Relaxed surfaces of CaRhO3 (Pnma)

Miller indices refer to the conventional cell with roughly a = 6.7 Å, b = 3.1 Å, c = 11.0 Å. A slab's termination, or an adsorbate's site, needn't be the most stable one. Unless it was free, the lattice is the bulk crystal's, which may come from another functional.

A (101) slab (8 Ca, 24 O and 8 Rh atoms, net moment 8 μB), relaxed in r2SCAN:
40
Lattice="3.139 0 0 0 12.7623 0 0 0 26.4548" pbc="T T F"
O 2.354 12.247 7.629
Ca 0.785 1.044 8.429
O 0.785 3.381 8.393
O 0.785 9.8 8.536
Rh 2.354 10.999 9.006
Ca 2.354 8.13 9.487
Rh 2.354 3.605 9.583
O 2.354 5.739 9.66
O 0.785 11.99 9.84
O 2.354 1.673 9.982
O 0.785 3.778 10.87
O 2.354 10.089 10.866
Rh 0.785 5.773 10.996
O 0.785 7.759 11.041
Rh 0.785 11.125 11.668
Ca 0.785 1.478 11.852
O 2.354 5.715 12.247
O 2.354 12.228 12.237
Ca 2.354 8.288 12.788
O 2.354 2.691 13.144
O 0.785 10.072 13.311
Ca 0.785 4.475 13.667
O 0.785 0.534 14.218
O 0.785 7.047 14.208
Ca 2.354 11.284 14.603
Rh 2.354 1.637 14.787
O 2.354 5.003 15.414
Rh 2.354 6.989 15.459
O 0.785 2.673 15.589
O 2.354 8.985 15.584
O 0.785 11.089 16.473
O 2.354 0.772 16.615
O 0.785 7.024 16.795
Rh 0.785 9.157 16.872
Ca 0.785 4.633 16.968
Rh 0.785 1.763 17.449
O 2.354 2.963 17.919
Ca 2.354 11.718 18.026
O 2.354 9.381 18.061
O 0.785 0.515 18.826

A (113) slab (20 Ca, 60 O and 20 Rh atoms, net moment 20 μB), relaxed in r2SCAN:
100
Lattice="7.2685 0 0 -3.2017 13.8578 0 0 0 25.9397" pbc="T T F"
O -1.479 12.092 6.599
O 2.98 7.188 7.826
Rh -2.359 12.216 8.025
O 4.071 1.636 8.101
Rh 2.357 5.46 8.121
Ca 2.042 9.333 8.186
Ca 5.463 6.866 8.297
O 6.483 3.091 8.426
O 1.745 3.711 8.378
O 4.204 4.764 8.447
O -0.081 8.494 8.377
O 3.201 11.376 8.371
O 0.433 5.804 8.571
O 0.188 0 8.682
O 0.506 11.195 8.778
Ca 1.929 1.584 8.877
Ca 1.899 13.405 8.943
Rh -0.936 10.043 9.096
Rh 4.782 2.9 9.265
O 4.515 9.035 9.319
Rh 0.299 4.051 9.669
O -1.989 11.629 9.865
O -0.269 13.827 10.244
Rh 3.534 10.643 10.253
O 5.347 1.319 10.441
Ca 0.668 7.38 10.397
O 5.652 6.73 10.546
O 1.864 9.551 10.544
O 3.263 2.811 10.571
Ca 3.742 5.286 10.71
O 0.567 2.387 10.822
O 5.805 3.956 10.762
O 2.765 12.311 10.927
O -0.838 9.412 10.951
O 1.2 5.106 11.063
Ca -2.518 13.745 11.137
Ca 0.451 11.673 11.199
Rh 4.766 8.348 11.256
Rh 3.674 1.136 11.624
O 3.018 7.313 11.572
Rh 6.21 2.337 11.981
O 3.841 9.969 12.107
Rh 2.097 8.946 12.445
Ca -0.751 5.647 12.536
Ca 2.047 3.525 12.603
O -1.607 12.136 12.603
O 2.052 1.037 12.812
O 0.42 7.877 12.795
O 0.897 13.383 12.812
O 4.169 5.017 12.866
O 6.572 0.698 13.128
O 4.526 2.21 13.127
O 5.002 7.716 13.145
O 1.254 10.576 13.074
O -0.239 3.457 13.337
Ca 3.375 12.068 13.336
Ca -1.095 9.946 13.404
Rh 3.325 6.647 13.494
O 1.582 5.624 13.833
Rh -0.788 13.256 13.959
Rh 4.95 0.599 14.316
O 2.404 8.28 14.367
Ca 4.971 3.92 14.741
Rh 0.656 7.245 14.684
Ca 0.672 1.848 14.803
O 4.223 10.487 14.877
O 2.657 3.282 15.013
O -1.008 6.181 14.989
O -2.413 13.206 15.117
Ca 1.68 10.307 15.23
O -0.383 11.637 15.178
O 3.558 6.042 15.395
O -0.23 8.863 15.394
O 2.159 12.782 15.368
O 3.278 0.417 15.499
Ca 4.754 8.213 15.543
O 5.691 1.766 15.696
Rh 1.888 4.95 15.687
O 0.143 3.964 16.075
Rh -2.145 11.543 16.271
O 0.908 6.558 16.62
Rh 0.641 12.693 16.675
Rh -0.91 5.55 16.844
Ca 3.524 2.188 16.996
Ca 6.695 0.151 17.063
O 4.916 4.398 17.162
O 1.168 1.735 17.258
O 4.989 9.789 17.369
O 1.219 10.829 17.492
O -1.06 12.502 17.514
O 2.222 4.217 17.569
O 5.503 7.099 17.562
Ca -0.041 8.727 17.642
O 3.677 11.882 17.562
O 4.553 0.1 17.839
Ca 3.38 6.26 17.754
Rh 3.065 10.133 17.819
Rh 0.513 3.377 17.915
O 2.443 8.405 18.113
O -0.367 3.501 19.341

A (211) slab (20 Ca, 60 O and 20 Rh atoms, net moment 16 μB), relaxed in r2SCAN:
100
Lattice="9.0769 0 0 2.171 11.1821 0 0 0 26.5474" pbc="T T F"
O 9.956 10.778 7.057
Rh 7.049 0.588 8.278
O 5.279 1.226 8.447
O 1.538 6.611 8.407
Ca 5.979 7.705 8.518
O 8.29 8.019 8.583
Ca 10.545 8.903 8.593
O 4.181 5.862 8.69
O 3.778 8.64 8.68
Rh 8.767 6.169 8.785
O 7.883 2.107 8.941
Rh 2.557 5.052 9.014
O 6.9 5.542 9.01
O 9.669 4.305 9.12
O 6.071 10.003 9.152
Ca 1.258 2.082 9.272
O 3.276 3.289 9.267
Ca 5.701 3.429 9.346
Rh 4.219 10.234 9.581
O 8.784 10.867 9.875
O 2.375 10.877 10
Rh 4.747 0.265 10.184
O 2.799 0.76 10.583
O 8.573 6.309 10.725
Ca 3.746 7.209 10.67
O 6.079 7.622 10.801
O 2.122 5.256 10.884
O 10.609 8.306 10.872
Ca 8.247 8.735 10.929
Rh 6.636 5.759 11.005
O 5.477 1.847 11.131
Rh 9.372 4.493 11.141
Ca 7.903 1.464 11.298
O 7.438 3.87 11.287
O 4.82 5.061 11.279
O 0.974 2.677 11.411
O 3.982 9.518 11.39
Ca 3.421 3.023 11.62
Rh 2.06 9.924 11.821
O 6.609 10.493 11.903
O 9.33 10.465 12.393
Rh 4.773 11.057 12.444
Ca 1.468 6.779 12.813
O 0.663 0.309 12.9
O 6.417 5.904 13.029
O 3.875 7.157 13.003
O 8.997 4.755 13.098
O 8.405 7.895 13.137
Rh 4.476 5.326 13.228
Ca 6.062 8.338 13.172
Rh 7.164 4.018 13.32
Ca 5.579 1.006 13.375
O 3.236 1.449 13.41
O 2.644 4.588 13.449
O 7.766 2.187 13.544
O 5.224 3.439 13.519
O 1.901 9.035 13.647
Ca 1.096 2.564 13.734
Rh 9.038 9.469 14.104
O 4.481 10.06 14.154
O 7.203 10.032 14.645
Rh 2.675 10.602 14.727
Ca 8.22 6.32 14.927
O 1.59 6.666 15.136
Ca 3.738 7.879 15.25
O 9.829 11.007 15.157
O 6.821 4.282 15.268
O 4.202 5.474 15.26
Rh 2.269 4.851 15.407
O 6.164 7.497 15.417
Rh 5.005 3.585 15.543
Ca 3.394 0.608 15.619
O 1.031 1.037 15.675
O 5.562 1.722 15.746
O 9.519 4.087 15.663
O 3.068 3.034 15.823
Ca 7.895 2.135 15.877
O 8.842 8.583 15.965
Rh 6.893 9.079 16.363
O 2.36 9.649 16.548
O 5.028 9.658 16.672
Rh 9.593 10.291 16.966
Ca 5.94 5.914 17.201
O 8.365 6.054 17.28
Ca 10.383 7.261 17.276
O 1.971 5.039 17.427
O 7.741 10.522 17.395
O 4.74 3.802 17.537
Rh 9.084 4.292 17.534
O 3.758 7.237 17.607
Rh 2.873 3.175 17.762
O 7.863 0.703 17.867
O 7.459 3.482 17.858
Ca 1.096 0.441 17.954
O 3.35 1.325 17.965
Ca 5.662 1.639 18.029
O 1.026 2.732 18.141
O 6.362 8.117 18.1
Rh 4.591 8.756 18.269
O 3.855 9.747 19.491

A (210) slab (20 Ca, 60 O and 20 Rh atoms, net moment 20 μB), relaxed in r2SCAN:
100
Lattice="9.0769 0 0 0 10.9498 0 0 0 25.8966" pbc="T T F"
O 1.29 7.795 7.639
O 5.829 8.63 7.639
Ca 8.045 7.564 7.683
Ca 3.506 8.86 7.683
O 3.639 6.49 7.819
O 8.178 9.935 7.819
O 6.274 5.862 8.189
Rh 1.787 6.051 8.217
Rh 6.326 10.374 8.217
O 1.735 10.562 8.189
O 4.468 0.008 8.56
O 9.007 5.467 8.56
Rh 0.138 0.414 8.668
Rh 4.677 5.061 8.668
O 7.264 1.162 8.917
O 2.725 4.313 8.917
O 0.865 2.083 9.201
O 5.404 3.392 9.201
Ca 3.361 2.05 9.318
Ca 7.9 3.425 9.318
Ca 5.858 7.501 9.884
O 8.203 7.871 9.933
O 3.664 8.554 9.933
Ca 1.319 8.924 9.884
O 1.612 6.553 10.096
O 6.151 9.872 10.096
O 4.273 5.582 10.481
Rh 8.755 6.074 10.482
Rh 4.216 10.351 10.482
O 8.811 10.843 10.481
O 2.415 0.02 10.91
Rh 6.985 0.607 10.867
Rh 2.446 4.868 10.867
O 6.953 5.455 10.91
O 5.047 1.165 11.159
O 0.508 4.31 11.159
O 7.678 2.34 11.433
O 3.14 3.135 11.433
Ca 0.996 1.932 11.572
Ca 5.534 3.543 11.572
Ca 3.653 7.449 12.134
Ca 8.191 8.976 12.134
O 6.022 7.856 12.202
O 1.483 8.568 12.202
O 8.568 6.609 12.442
O 4.03 9.816 12.442
O 2.1 5.519 12.728
O 6.639 10.905 12.728
Rh 6.631 6.097 12.768
Rh 2.093 10.328 12.768
Rh 4.813 0.622 13.128
Rh 0.275 4.853 13.128
O 0.267 0.044 13.169
O 4.806 5.43 13.169
O 2.876 1.134 13.454
O 7.415 4.341 13.454
O 5.423 2.381 13.695
O 0.884 3.093 13.695
Ca 7.792 1.974 13.763
Ca 3.253 3.501 13.763
Ca 1.371 7.406 14.324
Ca 5.91 9.018 14.324
O 3.766 7.815 14.463
O 8.304 8.61 14.463
O 6.398 6.64 14.738
O 1.859 9.784 14.738
O 9.03 5.495 14.987
Rh 4.46 6.082 15.03
Rh 8.998 10.343 15.03
O 4.491 10.93 14.987
O 7.171 0.107 15.416
Rh 2.69 0.599 15.415
Rh 7.228 4.876 15.415
O 2.633 5.368 15.416
O 0.755 1.078 15.8
O 5.294 4.397 15.8
Ca 5.587 2.026 16.013
O 3.242 2.396 15.964
O 7.78 3.079 15.964
Ca 1.048 3.449 16.013
Ca 8.083 7.525 16.579
Ca 3.544 8.9 16.579
O 1.502 7.558 16.696
O 6.041 8.866 16.696
O 4.181 6.637 16.979
O 8.719 9.788 16.979
Rh 2.229 5.889 17.228
Rh 6.767 10.536 17.228
O 6.976 5.483 17.337
O 2.438 10.942 17.337
O 5.171 0.388 17.708
Rh 0.58 0.576 17.679
Rh 5.119 4.899 17.679
O 0.632 5.087 17.708
O 7.805 1.015 18.078
O 3.267 4.46 18.078
Ca 3.399 2.09 18.214
Ca 7.938 3.385 18.214
O 1.077 2.32 18.258
O 5.615 3.155 18.258

A (001) slab (4 Ca, 12 O and 4 Rh atoms, net moment 4 μB), relaxed in r2SCAN:
20
Lattice="3.139 0 0 0 6.5558 0 0 0 25.1281" pbc="T T F"
O 0.785 2.16 7.649
Ca 2.354 3.646 8.264
O 2.354 6.418 8.519
Rh 0.785 1.016 9.143
O 0.785 4.416 9.798
O 2.354 2.071 9.906
Rh 2.354 5.541 10.418
O 0.785 0.116 10.991
Ca 0.785 2.774 11.774
O 2.354 4.625 12.124
O 2.354 1.347 13.004
Ca 0.785 6.052 13.354
O 0.785 3.393 14.137
Rh 2.354 2.264 14.71
O 2.354 5.349 15.222
O 0.785 1.138 15.33
Rh 0.785 4.294 15.985
O 2.354 3.14 16.609
Ca 2.354 0.368 16.864
O 0.785 5.438 17.479

A (203) slab (20 Ca, 60 O and 20 Rh atoms, net moment 19.9 μB), relaxed in r2SCAN:
100
Lattice="3.139 0 0 0 29.4347 0 0 0 28.4065" pbc="T T F"
O 0.785 2.371 7.617
O 2.354 27.824 7.584
Ca 0.785 0.083 8.08
O 2.354 4.85 8.488
Rh 2.354 2.82 8.737
O 2.354 9.466 8.839
O 0.785 25.604 8.944
Rh 0.785 10.584 9.144
O 2.354 11.93 9.069
Rh 2.354 26.871 9.177
Ca 0.785 13.628 9.344
O 2.354 0.988 9.488
O 0.785 7.091 9.532
Rh 0.785 5.298 9.69
O 0.785 28 9.805
O 2.354 15.232 9.856
O 0.785 3.292 9.952
O 0.785 19.257 10
Ca 2.354 24.151 10.197
Ca 0.785 16.94 10.524
O 2.354 21.835 10.814
Ca 2.354 8.219 10.898
O 2.354 5.375 10.963
O 0.785 10.105 11.016
Rh 2.354 19.713 11.121
O 2.354 26.332 11.183
Ca 0.785 1.185 11.323
O 0.785 13.124 11.472
Rh 2.354 14.411 11.807
O 0.785 24.086 11.793
Rh 0.785 27.507 11.767
O 2.354 17.915 11.899
Rh 0.785 22.126 12.119
O 2.354 28.693 12.101
O 2.354 2.612 12.35
O 0.785 15.584 12.328
O 0.785 20.142 12.348
Ca 2.354 11.489 12.35
O 0.785 7.121 12.521
Ca 0.785 4.484 12.658
O 2.354 9.316 13.376
O 2.354 22.309 13.361
Ca 2.354 24.944 13.401
O 0.785 26.796 13.584
O 0.785 0.663 13.804
Rh 2.354 7.281 13.754
O 2.354 13.862 13.753
Ca 0.785 18.103 13.77
Rh 2.354 1.852 14.131
O 2.354 5.401 14.219
O 0.785 11.507 14.187
Rh 0.785 15.056 14.276
O 2.354 16.244 14.602
Ca 2.354 28.239 14.636
O 0.785 3.046 14.654
Rh 0.785 9.626 14.652
O 2.354 19.546 14.823
O 0.785 7.592 15.031
Ca 0.785 21.398 15.006
O 0.785 24.033 15.046
Ca 2.354 12.424 15.749
O 2.354 9.787 15.885
O 2.354 1.324 16.078
Ca 0.785 5.419 16.056
O 0.785 14.295 16.057
O 2.354 26.2 16.059
O 0.785 17.649 16.306
Rh 2.354 24.216 16.287
O 0.785 28.428 16.507
Rh 0.785 2.496 16.6
Rh 2.354 18.835 16.639
O 2.354 22.256 16.613
O 2.354 3.783 16.934
Ca 2.354 15.722 17.083
O 0.785 20.01 17.224
Rh 0.785 26.629 17.286
O 2.354 6.802 17.391
O 0.785 11.532 17.443
Ca 0.785 8.689 17.508
O 0.785 24.507 17.593
Ca 2.354 29.402 17.883
Ca 0.785 22.191 18.21
O 2.354 27.085 18.407
O 2.354 13.615 18.454
O 0.785 1.676 18.551
O 2.354 18.343 18.601
Rh 2.354 11.609 18.717
O 2.354 9.816 18.874
O 0.785 15.919 18.918
Ca 2.354 3.28 19.063
Rh 0.785 19.471 19.229
O 0.785 4.978 19.338
Rh 2.354 6.323 19.262
O 2.354 20.738 19.463
O 0.785 7.442 19.568
Rh 0.785 14.087 19.669
O 0.785 12.058 19.918
Ca 2.354 16.825 20.327
O 2.354 14.536 20.79
O 0.785 18.518 20.823

A (103) slab (16 Ca, 48 O and 16 Rh atoms, net moment 15.5 μB), relaxed in r2SCAN:
80
Lattice="3.139 0 0 0 22.51 0 0 0 26.8949" pbc="T T F"
O 0.785 14.059 7.434
Rh 2.354 12.786 7.525
O 0.785 0.494 7.586
O 2.354 3.121 7.624
O 0.785 11.565 7.636
O 0.785 5.541 7.812
Rh 2.354 1.281 8.502
Rh 0.785 3.936 8.617
O 0.785 8.59 8.661
Ca 0.785 17.472 8.679
O 2.354 19.144 8.704
Ca 0.785 20.98 8.792
Ca 2.354 6.994 8.934
Ca 2.354 10.19 9.02
O 2.354 15.85 9.215
O 2.354 13.299 9.403
Rh 0.785 14.595 9.386
O 0.785 2.119 9.504
O 2.354 4.444 9.796
O 2.354 22.319 9.805
Rh 2.354 18.985 10.809
O 0.785 6.488 10.88
O 0.785 11.216 10.861
O 0.785 17.681 10.867
O 0.785 20.26 10.933
O 2.354 8.876 11.012
O 0.785 14.56 11.368
Ca 0.785 0.602 11.466
Ca 0.785 4.164 11.763
Ca 2.354 12.726 11.823
O 2.354 2.289 12.017
Rh 2.354 7.09 11.964
Rh 0.785 9.684 12.015
Ca 2.354 16.241 12.077
O 2.354 19.107 12.815
Rh 0.785 20.39 12.948
O 2.354 21.609 12.868
O 2.354 5.507 13.039
O 0.785 7.876 13.009
O 2.354 10.216 13.115
O 0.785 12.294 13.78
Rh 2.354 2.12 13.947
O 2.354 14.634 13.886
O 0.785 17.003 13.856
O 0.785 0.901 14.027
O 0.785 3.403 14.08
Ca 0.785 6.269 14.818
Rh 2.354 12.826 14.88
Rh 0.785 15.42 14.931
O 0.785 20.221 14.878
Ca 0.785 9.784 15.072
Ca 2.354 18.346 15.132
Ca 2.354 21.908 15.429
O 2.354 7.95 15.526
O 0.785 13.634 15.883
O 2.354 2.25 15.961
O 2.354 4.83 16.028
O 2.354 11.294 16.034
O 2.354 16.022 16.015
Rh 0.785 3.525 16.085
O 0.785 0.191 17.089
O 0.785 18.066 17.098
O 2.354 20.391 17.391
Rh 2.354 7.915 17.509
O 0.785 9.211 17.492
O 0.785 6.66 17.68
Ca 0.785 12.32 17.875
Ca 0.785 15.516 17.96
Ca 2.354 1.53 18.103
O 0.785 3.366 18.191
Ca 2.354 5.038 18.216
O 2.354 13.92 18.234
Rh 2.354 18.574 18.277
Rh 0.785 21.229 18.393
O 2.354 16.969 19.082
O 2.354 10.945 19.259
O 0.785 19.389 19.271
O 2.354 22.016 19.309
Rh 0.785 9.724 19.37
O 2.354 8.451 19.461

A (102) slab (12 Ca, 36 O and 12 Rh atoms, net moment 11.9 μB), relaxed in r2SCAN:
60
Lattice="3.139 0 0 0 17.0825 0 0 0 27.1153" pbc="T T F"
O 0.785 6.565 7.88
Ca 0.785 0.901 8.01
O 2.354 16.265 7.978
O 2.354 13.794 8.095
Rh 0.785 14.944 8.243
O 2.354 2.559 8.293
O 2.354 9.164 8.393
Ca 0.785 4.346 8.711
Rh 2.354 7.182 8.919
O 0.785 11.534 9.111
Rh 0.785 9.78 9.519
O 2.354 5.501 9.941
O 0.785 7.832 10.052
O 0.785 0.7 10.189
O 0.785 14.731 10.164
Rh 2.354 2.022 10.338
Ca 2.354 12.842 10.303
O 0.785 3.253 10.688
O 2.354 10.044 10.77
Ca 2.354 16.296 11.293
Ca 0.785 5.968 11.724
O 0.785 12.011 12.073
O 2.354 1.759 12.343
O 2.354 7.535 12.55
Ca 0.785 9.43 12.584
O 2.354 14.309 12.626
Rh 0.785 3.015 12.693
O 2.354 4.23 12.831
O 0.785 16.59 13.113
Rh 2.354 12.348 13.271
Rh 0.785 14.798 13.844
O 2.354 10.556 14.002
O 0.785 5.833 14.284
Rh 2.354 7.049 14.423
Ca 2.354 0.634 14.531
O 0.785 12.837 14.49
O 0.785 2.529 14.566
O 0.785 8.305 14.772
O 2.354 15.135 15.043
Ca 2.354 4.096 15.391
Ca 0.785 10.85 15.823
O 0.785 0.019 16.345
O 2.354 6.811 16.427
Rh 0.785 8.042 16.777
Ca 0.785 14.304 16.813
O 2.354 9.363 16.926
O 2.354 12.415 16.952
O 2.354 2.232 17.063
O 0.785 4.563 17.175
Rh 2.354 0.284 17.597
O 2.354 15.612 18.005
Rh 0.785 2.881 18.196
Ca 2.354 5.717 18.404
O 0.785 0.9 18.723
O 0.785 7.505 18.823
Rh 2.354 12.202 18.872
O 0.785 13.352 19.02
Ca 2.354 9.162 19.105
O 0.785 10.881 19.137
O 2.354 3.498 19.235

A (104) slab (20 Ca, 60 O and 20 Rh atoms, net moment 19.9 μB), relaxed in r2SCAN with the first 43 atoms held:
100
Lattice="3.139 0 0 0 28.4174 0 0 0 28.7854" pbc="T T F"
Ca 0.785 26.283 11.795
O 0.785 17.293 11.929
Ca 0.785 22.687 11.899
O 2.354 4.075 12.343
O 2.354 24.441 12.285
O 0.785 1.689 12.444
O 0.785 10.896 12.562
O 2.354 27.79 12.771
O 2.354 8.58 12.889
O 0.785 6.194 12.99
O 0.785 14.245 13.048
Ca 2.354 15.999 13.434
O 2.354 21.393 13.404
Ca 2.354 12.403 13.538
Rh 0.785 20.191 13.639
O 2.354 18.899 13.697
Rh 0.785 9.447 13.849
Rh 2.354 6.871 14.01
Rh 2.354 24.544 14.22
O 0.785 25.837 14.162
Ca 0.785 3.915 14.321
Ca 0.785 0.319 14.425
O 0.785 23.343 14.455
O 2.354 2.073 14.811
O 2.354 10.125 14.869
O 0.785 7.738 14.97
O 0.785 16.946 15.088
O 2.354 5.422 15.297
O 2.354 14.629 15.415
O 0.785 12.243 15.516
O 0.785 20.295 15.575
O 2.354 27.442 15.93
Ca 2.354 22.048 15.96
Ca 2.354 18.453 16.064
O 2.354 24.949 16.223
Rh 0.785 26.241 16.166
Rh 0.785 15.497 16.375
Rh 2.354 12.921 16.537
Rh 2.354 2.177 16.746
O 0.785 3.469 16.688
Ca 0.785 9.964 16.848
O 0.785 0.975 16.981
Ca 0.785 6.369 16.951
O 0.785 27.202 7.71
O 2.354 24.697 7.778
O 0.785 22.063 8.003
Rh 0.785 25.582 8.682
Rh 2.354 22.947 8.828
Ca 2.354 28.301 8.8
O 0.785 13.63 9.054
Rh 2.354 12.334 9.219
O 0.785 11.118 9.341
Ca 0.785 20.217 9.456
O 2.354 18.381 9.613
O 0.785 23.885 9.737
Ca 0.785 16.706 9.812
O 2.354 26.242 9.8
O 0.785 4.91 10.207
O 2.354 2.513 10.327
O 2.354 21.672 10.305
O 0.785 0.1 10.493
O 0.785 8.133 10.565
Ca 2.354 9.768 10.825
O 2.354 15.311 10.825
Ca 2.354 6.579 11.024
O 2.354 12.805 11.109
Rh 0.785 14.082 11.062
Rh 0.785 3.439 11.246
Rh 2.354 0.845 11.516
Rh 2.354 18.541 11.713
O 0.785 19.816 11.662
O 2.354 8.159 17.382
O 2.354 16.201 17.381
O 0.785 13.804 17.475
O 0.785 23.034 17.55
O 2.354 11.494 17.798
O 0.785 18.432 18.048
O 2.354 20.762 18.093
Ca 2.354 28.06 18.095
O 0.785 26.375 18.25
O 2.354 4.952 18.405
Ca 2.354 24.477 18.405
Rh 0.785 3.697 18.717
O 2.354 2.393 18.816
Rh 0.785 21.703 18.999
Rh 2.354 19.042 19.167
Rh 2.354 8.328 19.347
O 0.785 9.604 19.298
Ca 0.785 15.869 19.363
O 0.785 7.08 19.534
Ca 0.785 12.682 19.583
O 2.354 14.302 19.806
O 2.354 22.588 19.822
O 2.354 17.534 20.149
O 0.785 19.964 20.066
Ca 2.354 5.692 20.532
O 0.785 4.139 20.559
O 2.354 11.316 21.042
Rh 0.785 10.099 21.177
O 2.354 8.807 21.352
